Relaxed point defects in Ge7Si9 (P1)

Each is one defect in a periodic cell, named by the atoms that it adds and removes. Nearby atoms may have rearranged, and its site needn't be the most stable one. Unless it was free, the lattice is the bulk crystal's, which may come from another functional.

One interstitial Ge atom (Ge71Si90, charge +2), relaxed in r2SCAN:
161
Lattice="11.2988 10.1083 0.0015 11.2998 -2.0229 9.9041 11.2908 -8.0806 -9.9" pbc="T T T"
Si 14.639 -4.979 -9.248
Ge 16.971 -4.469 -8.6
Ge 19.26 0.501 -8.581
Ge 11.234 -6.61 -7.958
Si 20.374 -1.522 -7.943
Ge 13.519 -6.049 -7.311
Si 15.801 -0.968 -7.314
Si 22.572 -0.995 -7.302
Ge 16.967 -2.967 -6.67
Si 19.248 2.003 -6.706
Si 14.666 -8.145 -6.618
Si 12.456 -2.485 -6.131
Si 19.255 -2.49 -6.126
Si 21.456 2.505 -6.056
Si 16.971 -7.604 -6.027
Ge 6.813 -4.518 -5.472
Si 15.837 0.528 -5.49
Si 22.585 0.512 -5.488
Ge 13.581 -4.482 -5.43
Ge 20.384 -4.487 -5.433
Si 11.304 1.022 -4.927
Si 18.077 1.019 -4.921
Si 9.083 -4.046 -4.84
Si 15.862 -4.036 -4.826
Si 22.661 -4.033 -4.823
Si 24.8 0.982 -4.832
Ge 12.46 -0.985 -4.26
Ge 19.229 -0.988 -4.254
Ge 26.025 -1.009 -4.255
Si 14.719 4.045 -4.272
Si 21.49 4.051 -4.265
Si 16.971 -6.043 -4.247
Si 7.981 -0.51 -3.68
Si 14.746 -0.499 -3.664
Si 28.304 -0.499 -3.652
Si 12.4 -5.537 -3.625
Si 19.195 -5.534 -3.631
Si 21.513 -0.504 -3.648
Si 16.938 4.555 -3.65
Ge 20.359 -7.556 -3.065
Si 9.093 -2.501 -3.062
Ge 18.112 2.543 -3.069
Ge 11.34 2.556 -3.079
Si 15.856 -2.493 -3.049
Si 22.644 -2.492 -3.048
Ge 24.878 2.564 -3.035
Si 15.87 -7.105 -2.451
Si 4.531 -2.104 -2.503
Si 13.622 3.003 -2.466
Si 20.392 3.003 -2.462
Si 11.307 -2.034 -2.413
Si 18.073 -2.03 -2.409
Si 24.858 -2.023 -2.4
Si 7.954 1.02 -1.893
Si 14.703 1.004 -1.854
Si 12.419 -4.026 -1.823
Si 19.189 -4.021 -1.831
Si 25.984 -4.015 -1.846
Si 21.477 1.006 -1.846
Si 28.257 1.006 -1.846
Si 16.958 6.051 -1.837
Ge 19.207 -8.613 -1.176
Ge 7.925 -3.546 -1.248
Ge 14.69 -3.536 -1.231
Ge 21.456 -3.52 -1.235
Ge 28.246 -3.515 -1.231
Ge 10.198 1.489 -1.187
Ge 16.954 1.485 -1.184
Ge 23.722 1.492 -1.159
Ge 12.435 6.555 -1.247
Si 4.524 -0.619 -0.679
Ge 15.843 -5.589 -0.596
Ge 22.59 -5.587 -0.609
Si 11.313 -0.547 -0.593
Si 18.081 -0.544 -0.588
Si 24.865 -0.535 -0.582
Si 31.625 -0.543 -0.59
Ge 6.836 4.536 -0.637
Ge 13.604 4.513 -0.608
Ge 20.371 4.507 -0.598
Ge 6.859 -0.039 -0.032
Ge 13.564 -0.007 0.005
Ge 20.33 -0.001 0.009
Ge 27.113 0.006 0.016
Ge 33.874 0 0.008
Ge 11.355 -5.05 0.073
Ge 18.131 -5.045 0.067
Ge 24.853 -4.954 0.053
Ge 15.888 5.046 0.062
Ge 9.114 5.067 0.072
Si 10.223 3.028 0.646
Si 19.207 -7.094 0.674
Ge 7.944 -2.094 0.716
Ge 14.694 -2.051 0.706
Ge 21.466 -2.043 0.708
Ge 28.247 -2.039 0.711
Si 16.969 3 0.671
Si 23.738 3.015 0.686
Ge 12.38 8.039 0.689
Ge 21.44 -6.558 1.305
Ge 10.25 -1.529 1.318
Ge 17.006 -1.531 1.314
Ge 23.775 -1.508 1.32
Ge 4.562 0.965 1.292
Ge 12.454 3.536 1.299
Ge 19.202 3.529 1.301
Ge 25.978 3.533 1.305
Ge 14.699 8.487 1.319
Si 18.128 -3.549 1.949
Ge 13.568 1.472 1.947
Ge 20.337 1.479 1.949
Si 11.355 -3.558 1.959
Si 24.895 -3.52 1.977
Ge 6.958 1.53 1.995
Ge 27.115 1.485 1.957
Si 15.894 6.514 1.966
Ge 15.877 1.993 2.546
Si 13.554 -3.014 2.584
Si 20.325 -3.009 2.584
Ge 9.267 2.039 2.594
Ge 22.645 1.999 2.552
Ge 29.426 2.001 2.555
Si 18.08 7.087 2.594
Ge 14.714 -5.026 3.193
Ge 21.483 -5.019 3.202
Si 10.259 -0.048 3.208
Si 17.009 -0.023 3.185
Si 23.78 -0.011 3.199
Ge 12.456 5.079 3.195
Ge 19.24 5.072 3.196
Si 16.995 -4.534 3.749
Si 12.466 0.479 3.835
Si 19.22 0.483 3.825
Si 25.995 0.488 3.831
Si 14.73 5.572 3.775
Si 21.514 5.579 3.765
Si 6.819 -1.524 4.411
Si 13.596 -1.511 4.404
Si 20.367 -1.5 4.398
Ge 15.863 3.56 4.425
Ge 22.629 3.565 4.428
Si 9.055 -1.003 4.985
Si 15.834 -1.013 4.964
Si 24.903 4.027 5.049
Si 18.131 4.039 5.062
Ge 16.999 -3.017 5.606
Si 12.465 2.02 5.631
Si 19.247 2.026 5.619
Ge 21.501 7.084 5.631
Si 12.492 -2.532 6.226
Si 21.456 2.546 6.258
Si 14.675 2.554 6.256
Ge 15.879 0.542 6.792
Si 18.134 5.582 6.839
Si 24.887 5.569 6.825
Si 11.352 0.987 7.432
Si 18.151 0.987 7.426
Si 20.349 6.052 7.489
Si 12.406 -1.031 8.034
Si 21.461 4.053 8.061
Ge 14.667 -0.516 8.646

One interstitial Si atom (Ge70Si91, charge +2), relaxed in r2SCAN:
161
Lattice="11.2988 10.1083 0.0015 11.2998 -2.0229 9.9041 11.2908 -8.0806 -9.9" pbc="T T T"
Ge 22.574 2.022 -9.895
Si 14.655 -5.01 -9.241
Ge 16.971 -4.48 -8.6
Ge 19.26 0.501 -8.582
Ge 11.236 -6.608 -7.959
Si 20.375 -1.521 -7.945
Ge 13.528 -6.054 -7.315
Si 15.802 -0.969 -7.316
Si 22.573 -0.994 -7.303
Si 14.688 -8.129 -6.657
Ge 16.967 -2.97 -6.672
Si 19.25 2.004 -6.707
Si 12.458 -2.486 -6.134
Si 19.256 -2.49 -6.128
Si 21.459 2.507 -6.057
Si 16.966 -7.603 -6.041
Ge 6.811 -4.517 -5.472
Si 15.84 0.528 -5.49
Si 22.593 0.516 -5.492
Ge 13.584 -4.483 -5.433
Ge 20.381 -4.489 -5.437
Si 11.305 1.021 -4.928
Si 18.079 1.021 -4.921
Si 24.814 0.994 -4.855
Si 9.083 -4.045 -4.84
Si 15.864 -4.037 -4.825
Si 22.659 -4.033 -4.826
Si 16.974 -6.046 -4.253
Ge 12.462 -0.986 -4.261
Ge 19.231 -0.987 -4.256
Ge 26.024 -1.004 -4.259
Si 14.72 4.046 -4.273
Si 21.491 4.052 -4.266
Si 7.978 -0.509 -3.678
Si 14.749 -0.5 -3.664
Si 21.517 -0.502 -3.652
Si 28.303 -0.498 -3.654
Si 12.402 -5.537 -3.628
Si 19.196 -5.535 -3.632
Si 16.936 4.56 -3.648
Ge 20.361 -7.557 -3.065
Si 9.092 -2.5 -3.062
Si 22.644 -2.492 -3.05
Ge 18.112 2.547 -3.068
Ge 11.34 2.554 -3.08
Si 15.859 -2.493 -3.048
Ge 24.883 2.563 -3.045
Si 15.872 -7.105 -2.455
Si 4.529 -2.086 -2.481
Si 13.622 3.002 -2.467
Si 20.393 3.004 -2.463
Si 11.307 -2.034 -2.414
Si 18.077 -2.03 -2.409
Si 24.858 -2.022 -2.403
Si 7.952 1.019 -1.889
Si 14.704 1.004 -1.854
Si 12.421 -4.025 -1.826
Si 19.192 -4.022 -1.831
Si 25.984 -4.016 -1.845
Si 21.479 1.007 -1.848
Si 28.258 1.006 -1.847
Si 16.954 6.058 -1.836
Ge 19.208 -8.613 -1.177
Ge 7.923 -3.545 -1.248
Ge 14.692 -3.537 -1.231
Ge 21.46 -3.522 -1.235
Ge 28.246 -3.515 -1.232
Ge 10.197 1.489 -1.187
Ge 16.955 1.486 -1.184
Ge 23.725 1.492 -1.166
Ge 12.436 6.557 -1.246
Ge 15.847 -5.59 -0.598
Ge 22.595 -5.589 -0.608
Si 4.523 -0.592 -0.641
Si 11.313 -0.546 -0.593
Si 18.084 -0.543 -0.588
Si 24.865 -0.535 -0.584
Si 31.626 -0.543 -0.59
Ge 6.836 4.534 -0.638
Ge 13.602 4.512 -0.608
Ge 20.371 4.509 -0.599
Ge 6.847 -0.033 -0.024
Ge 13.564 -0.007 0.004
Ge 20.333 0 0.009
Ge 27.113 0.006 0.015
Ge 11.356 -5.049 0.07
Ge 18.133 -5.044 0.069
Ge 24.864 -4.97 0.056
Ge 15.887 5.048 0.062
Ge 9.115 5.066 0.071
Si 10.22 3.026 0.648
Si 19.209 -7.094 0.674
Ge 7.942 -2.091 0.715
Ge 14.695 -2.051 0.706
Ge 21.466 -2.043 0.707
Ge 28.248 -2.039 0.71
Si 16.969 3.001 0.671
Si 23.74 3.015 0.681
Ge 12.385 8.04 0.69
Ge 21.442 -6.557 1.304
Ge 10.249 -1.528 1.317
Ge 17.007 -1.53 1.314
Ge 23.776 -1.511 1.318
Si 4.562 0.993 1.283
Ge 12.452 3.535 1.3
Ge 19.203 3.53 1.301
Ge 25.98 3.533 1.303
Ge 14.705 8.5 1.32
Ge 13.568 1.473 1.946
Ge 20.339 1.48 1.949
Si 11.355 -3.557 1.957
Si 18.129 -3.548 1.952
Si 24.898 -3.523 1.974
Ge 6.927 1.516 1.989
Ge 27.116 1.485 1.956
Si 15.893 6.518 1.964
Ge 15.877 1.994 2.545
Ge 22.649 2 2.55
Si 13.554 -3.013 2.584
Si 20.326 -3.009 2.584
Ge 9.249 2.036 2.588
Ge 29.427 2.001 2.555
Si 18.081 7.086 2.593
Ge 14.714 -5.025 3.192
Ge 21.484 -5.019 3.202
Si 10.255 -0.045 3.206
Si 17.009 -0.022 3.185
Si 23.781 -0.013 3.197
Ge 12.456 5.08 3.194
Ge 19.241 5.072 3.196
Si 16.994 -4.531 3.754
Si 12.463 0.481 3.833
Si 19.221 0.483 3.825
Si 25.996 0.487 3.83
Si 14.731 5.575 3.774
Si 21.515 5.578 3.764
Si 6.818 -1.522 4.408
Si 13.593 -1.509 4.403
Si 20.367 -1.499 4.4
Ge 15.863 3.562 4.424
Ge 22.633 3.565 4.428
Si 9.054 -1.003 4.984
Si 15.833 -1.012 4.964
Si 18.131 4.038 5.062
Si 24.907 4.029 5.052
Ge 16.995 -3.016 5.614
Si 12.464 2.022 5.63
Si 19.248 2.027 5.617
Ge 21.5 7.084 5.63
Si 12.492 -2.531 6.225
Si 21.458 2.546 6.257
Si 14.675 2.555 6.255
Ge 15.879 0.542 6.793
Si 18.135 5.582 6.838
Si 24.891 5.573 6.829
Si 11.354 0.987 7.432
Si 18.152 0.987 7.425
Si 20.349 6.052 7.488
Si 12.406 -1.031 8.035
Si 21.461 4.054 8.061
Ge 14.67 -0.52 8.652
